Relaxed structures: HfSe2 on PtSe2

In the stack, the two sheets are strained by up to about 3% to share a cell.

The stack (Hf7Pt7Se28), relaxed in r2SCAN+rVV10:
42
Lattice="9.8445 0 0 -4.9222 8.5256 0 0 0 23.1943" pbc="T T F"
Se 4.218 0.813 7.016
Se 0.704 2.029 7.017
Se 7.032 3.247 7.016
Se 3.517 4.467 7.017
Se 0 5.683 7.017
Se -3.516 6.902 7.017
Se 2.812 8.12 7.017
Pt -0.001 0 8.327
Pt 6.328 1.218 8.326
Pt 2.813 2.437 8.327
Pt -0.702 3.654 8.328
Pt 5.626 4.871 8.326
Pt 2.108 6.089 8.328
Pt -1.406 7.307 8.327
Se 2.108 0.411 9.628
Se 8.432 1.621 9.635
Se 4.925 2.841 9.641
Se 1.405 4.059 9.639
Se -2.106 5.28 9.635
Se 4.222 6.491 9.628
Se 0.703 7.715 9.639
Se 5.936 0.983 13.06
Se -0.39 2.201 13.067
Se 3.123 3.417 13.061
Se 6.635 4.634 13.066
Se 0.31 5.854 13.06
Se 3.823 7.075 13.075
Se -2.5 8.286 13.074
Hf 0.31 0.17 14.635
Hf 3.826 1.388 14.636
Hf 7.341 2.606 14.637
Hf 1.013 3.824 14.638
Hf 4.529 5.042 14.636
Hf -1.8 6.259 14.637
Hf 1.716 7.479 14.637
Se 8.044 0.577 16.208
Se 1.717 1.795 16.208
Se 5.232 3.011 16.209
Se -1.097 4.23 16.208
Se 2.419 5.447 16.208
Se 5.935 6.665 16.208
Se -0.392 7.883 16.209
